Crystal record: CsScI4 (Cmmm)

The formula and the starting structure were drawn at random, so another structure may well be more stable.

Method
We optimised the atoms and lattice with plane-wave r2SCAN in VASP, keeping the symmetry. We then ran the hybrid PBE0 (PySCF) on the result. For comparison we relaxed it with PBEsol (VASP) and the machine-learned potential PET-MAD-S 1.6.

Computing times, on virtual CPUs of a shared Intel Xeon server
Method | k-points | One run
r2SCAN (VASP) | 3×3×6 | not given
r2SCAN (GPAW) | 3×3×6 | 73 s on 8 CPUs
PBEsol (VASP) | 3×3×6 | not given
TPSS (VASP) | 3×3×6 | not given
PBE0 (PySCF) | 2×2×4 | not given
PET-MAD-S 1.6 | n/a | under 1 s on 1 CPU
One run is the wall time to compute the 6-atom cell from scratch, at fixed geometry with those k-points, plus any analysis of its bands, orbitals and charges, which differs between methods.

A machine-learned potential finds that this structure, once disturbed, distorts and gains at least 56 meV per atom. Spin-orbit coupling is left out of the properties listed below, though the crystal holds I. The formation energy's elemental references include the I2 molecule.

Properties
Property | r2SCAN | PBE0 | PBEsol | PET-MAD-S 1.6
Band gap (eV) | 1.97 | 3.29 | 1.59 | n/a
Formation energy (eV/atom) | −1.639 | n/a | −1.478 | −1.643
Volume per atom (Å³) | 50.80 | n/a | 48.56 | 49.97

In r2SCAN the gap is direct; the valence edge is mainly I p; the conduction edge is mainly Sc d.

Stability
At 0 K, PET-MAD-S 1.6 finds a vibration that is very soft or unstable.

Structure
The crystal is orthorhombic (Cmmm). Its primitive cell in extended XYZ format, in Å:
6
Lattice="5.8558 -5.8921 0 5.8558 5.8921 0 0 0 4.4167" pbc="T T T"
Sc 5.856 0 0
I 3.037 0 0
I 5.856 -1.987 2.208
I 5.856 1.987 2.208
I 8.675 0 0
Cs 0 0 2.208

Sc has 6 I at 2.82 to 2.97 Å.